Relaxed structures from a DFT study of BC adsorbed on Si-terminated tetragonal WSi2(112)

They can include metastable forms and reference structures, such as a clean host or a free molecule. Learned potentials proposed many of the starting structures, and made any amorphous part.

A slab (BCSi60W24), relaxed in rev-vdW-DF2 with the first 48 atoms held:
86
Lattice="12.8777 0 0 -3.2607 9.6582 0 0 0 22.5" pbc="T T F"
Si 3.079 3.092 6
Si 9.518 3.092 6
Si -0.154 6.311 6
Si 6.285 6.311 6
Si 3.051 9.531 6
Si 9.49 9.531 6
Si 5.51 2.3 6.67
Si 11.949 2.3 6.67
Si 2.276 5.519 6.67
Si 8.715 5.519 6.67
Si -0.957 8.739 6.67
Si 5.482 8.739 6.67
W 1.479 1.485 7.322
W 7.918 1.485 7.322
W 4.685 4.705 7.322
W 11.124 4.705 7.322
W 1.451 7.924 7.322
W 7.89 7.924 7.322
Si 3.887 0.671 7.973
Si 10.326 0.671 7.973
Si 0.654 3.89 7.973
Si 7.093 3.89 7.973
Si 3.86 7.109 7.973
Si 10.299 7.109 7.973
Si 3.085 3.098 8.643
Si 9.524 3.098 8.643
Si -0.148 6.317 8.643
Si 6.29 6.317 8.643
Si 3.057 9.537 8.643
Si 9.496 9.537 8.643
W 5.493 2.283 9.294
W 11.932 2.283 9.294
W 2.26 5.503 9.294
W 8.699 5.503 9.294
W -0.973 8.722 9.294
W 5.465 8.722 9.294
Si 1.462 1.468 9.946
Si 7.901 1.468 9.946
Si 4.668 4.688 9.946
Si 11.107 4.688 9.946
Si 1.435 7.907 9.946
Si 7.874 7.907 9.946
Si 3.893 0.676 10.616
Si 10.332 0.676 10.616
Si 0.66 3.896 10.616
Si 7.099 3.896 10.616
Si 3.866 7.115 10.616
Si 10.304 7.115 10.616
W 3.09 3.089 11.267
W 9.512 3.08 11.275
W -0.164 6.309 11.33
W 6.284 6.325 11.283
W 3.039 9.525 11.27
W 9.483 9.522 11.278
Si 5.501 2.305 11.874
Si 11.967 2.272 11.899
Si 2.269 5.54 11.875
Si 8.717 5.498 11.89
Si 5.487 8.736 11.885
Si -0.986 8.767 11.877
Si 7.866 1.45 12.647
Si 11.12 4.613 12.647
Si 4.658 4.676 12.732
Si 1.459 7.915 12.697
Si 1.449 1.441 12.842
Si 7.848 7.92 12.777
W 0.769 3.904 13.134
W 3.936 0.717 13.172
W 10.354 0.722 13.214
W 7.1 3.924 13.181
W 10.328 7.134 13.18
W 3.878 7.165 13.192
Si 3.094 3.053 13.882
Si 6.177 6.324 13.895
Si 3.02 9.543 13.89
Si 9.5 9.511 13.919
Si 9.264 2.911 14.037
Si -0.203 6.218 14.064
Si -0.625 8.604 14.349
Si 5.571 2.357 14.395
Si 11.893 2.614 14.408
Si 2.492 5.427 14.353
Si 8.491 5.81 14.385
Si 5.382 9 14.397
B 10.652 5.442 14.619
C 10.611 3.966 14.758

A slab (BCSi60W24), relaxed in rev-vdW-DF2 with the first 48 atoms held:
86
Lattice="12.8777 0 0 -3.2607 9.6582 0 0 0 22.5" pbc="T T F"
Si 3.079 3.092 6
Si 9.518 3.092 6
Si -0.154 6.311 6
Si 6.285 6.311 6
Si 3.051 9.531 6
Si 9.49 9.531 6
Si 5.51 2.3 6.67
Si 11.949 2.3 6.67
Si 2.276 5.519 6.67
Si 8.715 5.519 6.67
Si -0.957 8.739 6.67
Si 5.482 8.739 6.67
W 1.479 1.485 7.322
W 7.918 1.485 7.322
W 4.685 4.705 7.322
W 11.124 4.705 7.322
W 1.451 7.924 7.322
W 7.89 7.924 7.322
Si 3.887 0.671 7.973
Si 10.326 0.671 7.973
Si 0.654 3.89 7.973
Si 7.093 3.89 7.973
Si 3.86 7.109 7.973
Si 10.299 7.109 7.973
Si 3.085 3.098 8.643
Si 9.524 3.098 8.643
Si -0.148 6.317 8.643
Si 6.29 6.317 8.643
Si 3.057 9.537 8.643
Si 9.496 9.537 8.643
W 5.493 2.283 9.294
W 11.932 2.283 9.294
W 2.26 5.503 9.294
W 8.699 5.503 9.294
W -0.973 8.722 9.294
W 5.465 8.722 9.294
Si 1.462 1.468 9.946
Si 7.901 1.468 9.946
Si 4.668 4.688 9.946
Si 11.107 4.688 9.946
Si 1.435 7.907 9.946
Si 7.874 7.907 9.946
Si 3.893 0.676 10.616
Si 10.332 0.676 10.616
Si 0.66 3.896 10.616
Si 7.099 3.896 10.616
Si 3.866 7.115 10.616
Si 10.304 7.115 10.616
W 3.071 3.091 11.284
W 9.516 3.091 11.282
W -0.152 6.314 11.28
W 6.295 6.308 11.278
W 3.053 9.527 11.32
W 9.48 9.534 11.277
Si 5.505 2.303 11.894
Si 11.94 2.298 11.88
Si 2.281 5.51 11.886
Si 8.709 5.517 11.881
Si -0.967 8.732 11.883
Si 5.468 8.748 11.932
Si 4.647 4.701 12.733
Si 11.1 4.688 12.745
Si 1.409 7.928 12.707
Si 7.893 7.914 12.668
Si 1.436 1.476 12.753
Si 7.902 1.485 12.776
W 3.91 7.111 13.127
W 3.898 0.7 13.182
W 10.34 0.702 13.205
W 0.691 3.927 13.218
W 7.118 3.941 13.179
W 10.316 7.152 13.188
Si 3.052 3.097 13.898
Si 9.495 3.089 13.898
Si -0.233 6.336 13.877
Si 6.272 6.3 13.9
Si 9.418 9.525 13.895
Si 6.206 0.058 13.975
Si 11.934 2.422 14.375
Si 5.379 2.564 14.419
Si 8.805 5.524 14.394
Si -1.089 8.993 14.398
Si 2.087 5.768 14.473
Si 5.696 8.603 14.525
C 3.869 8.44 15.006
B 3.058 7.23 15.252

A slab (BCSi60W24), relaxed in rev-vdW-DF2 with the first 48 atoms held:
86
Lattice="12.8777 0 0 -3.2607 9.6582 0 0 0 22.5" pbc="T T F"
Si 3.079 3.092 6
Si 9.518 3.092 6
Si -0.154 6.311 6
Si 6.285 6.311 6
Si 3.051 9.531 6
Si 9.49 9.531 6
Si 5.51 2.3 6.67
Si 11.949 2.3 6.67
Si 2.276 5.519 6.67
Si 8.715 5.519 6.67
Si -0.957 8.739 6.67
Si 5.482 8.739 6.67
W 1.479 1.485 7.322
W 7.918 1.485 7.322
W 4.685 4.705 7.322
W 11.124 4.705 7.322
W 1.451 7.924 7.322
W 7.89 7.924 7.322
Si 3.887 0.671 7.973
Si 10.326 0.671 7.973
Si 0.654 3.89 7.973
Si 7.093 3.89 7.973
Si 3.86 7.109 7.973
Si 10.299 7.109 7.973
Si 3.085 3.098 8.643
Si 9.524 3.098 8.643
Si -0.148 6.317 8.643
Si 6.29 6.317 8.643
Si 3.057 9.537 8.643
Si 9.496 9.537 8.643
W 5.493 2.283 9.294
W 11.932 2.283 9.294
W 2.26 5.503 9.294
W 8.699 5.503 9.294
W -0.973 8.722 9.294
W 5.465 8.722 9.294
Si 1.462 1.468 9.946
Si 7.901 1.468 9.946
Si 4.668 4.688 9.946
Si 11.107 4.688 9.946
Si 1.435 7.907 9.946
Si 7.874 7.907 9.946
Si 3.893 0.676 10.616
Si 10.332 0.676 10.616
Si 0.66 3.896 10.616
Si 7.099 3.896 10.616
Si 3.866 7.115 10.616
Si 10.304 7.115 10.616
W 3.078 3.095 11.284
W 9.529 3.085 11.268
W -0.163 6.316 11.277
W 6.289 6.3 11.334
W 3.04 9.535 11.279
W 9.488 9.531 11.28
Si 5.513 2.291 11.889
Si 11.941 2.297 11.879
Si 2.26 5.514 11.887
Si -0.966 8.741 11.882
Si 5.481 8.738 11.895
Si 8.694 5.52 11.96
Si 1.453 1.465 12.741
Si 7.877 1.478 12.727
Si 4.625 4.729 12.667
Si 11.118 4.696 12.67
Si 1.406 7.916 12.742
Si 7.878 7.913 12.783
W 3.92 0.711 13.22
W 10.357 0.716 13.177
W 0.661 3.936 13.186
W 7.137 3.888 13.159
W 3.868 7.149 13.179
W 10.323 7.144 13.198
Si 2.975 3.139 13.88
Si 9.524 3.076 13.877
Si -0.225 6.305 13.897
Si 3 9.534 13.893
Si 9.471 9.518 13.895
Si 6.173 6.494 14.013
Si 12.076 2.27 14.395
Si 5.271 2.62 14.431
Si 2.136 5.802 14.408
Si -0.961 8.843 14.378
Si 5.311 9.053 14.412
Si 8.996 5.378 14.582
C 6.302 3.871 15.19
B 7.097 5.104 15.171

A slab (BCSi60W24), relaxed in rev-vdW-DF2 with the first 48 atoms held:
86
Lattice="12.8777 0 0 -3.2607 9.6582 0 0 0 22.5" pbc="T T F"
Si 3.079 3.092 6
Si 9.518 3.092 6
Si -0.154 6.311 6
Si 6.285 6.311 6
Si 3.051 9.531 6
Si 9.49 9.531 6
Si 5.51 2.3 6.67
Si 11.949 2.3 6.67
Si 2.276 5.519 6.67
Si 8.715 5.519 6.67
Si -0.957 8.739 6.67
Si 5.482 8.739 6.67
W 1.479 1.485 7.322
W 7.918 1.485 7.322
W 4.685 4.705 7.322
W 11.124 4.705 7.322
W 1.451 7.924 7.322
W 7.89 7.924 7.322
Si 3.887 0.671 7.973
Si 10.326 0.671 7.973
Si 0.654 3.89 7.973
Si 7.093 3.89 7.973
Si 3.86 7.109 7.973
Si 10.299 7.109 7.973
Si 3.085 3.098 8.643
Si 9.524 3.098 8.643
Si -0.148 6.317 8.643
Si 6.29 6.317 8.643
Si 3.057 9.537 8.643
Si 9.496 9.537 8.643
W 5.493 2.283 9.294
W 11.932 2.283 9.294
W 2.26 5.503 9.294
W 8.699 5.503 9.294
W -0.973 8.722 9.294
W 5.465 8.722 9.294
Si 1.462 1.468 9.946
Si 7.901 1.468 9.946
Si 4.668 4.688 9.946
Si 11.107 4.688 9.946
Si 1.435 7.907 9.946
Si 7.874 7.907 9.946
Si 3.893 0.676 10.616
Si 10.332 0.676 10.616
Si 0.66 3.896 10.616
Si 7.099 3.896 10.616
Si 3.866 7.115 10.616
Si 10.304 7.115 10.616
W 3.079 3.096 11.268
W 9.522 3.095 11.287
W -0.157 6.312 11.277
W 6.289 6.311 11.277
W 3.058 9.519 11.273
W 9.485 9.547 11.329
Si 5.507 2.28 11.879
Si 11.929 2.302 11.914
Si 2.277 5.52 11.881
Si 8.693 5.494 11.922
Si -0.974 8.729 11.911
Si 5.475 8.716 11.93
Si 7.866 7.91 12.498
Si 1.514 1.535 12.649
Si 7.902 1.438 12.743
Si 4.646 4.66 12.735
Si 11.095 4.702 12.746
Si 1.426 7.895 12.736
W 10.383 0.647 13.224
W 3.914 0.693 13.18
W 0.672 3.95 13.18
W 7.122 3.869 13.175
W 3.913 7.121 13.204
W 10.258 7.147 13.186
Si 9.545 3.001 13.879
Si 3.033 3.097 13.895
Si 6.276 6.175 13.904
Si -0.207 6.324 13.89
Si 2.965 9.53 13.876
Si 0.036 0.057 14.044
Si 5.412 2.499 14.396
Si 2.27 5.641 14.4
C 8.246 8.568 14.391
Si -0.868 8.756 14.449
Si 12.045 2.381 14.458
Si 8.822 5.326 14.51
Si 5.237 9.053 14.49
B 7.978 7.16 14.65
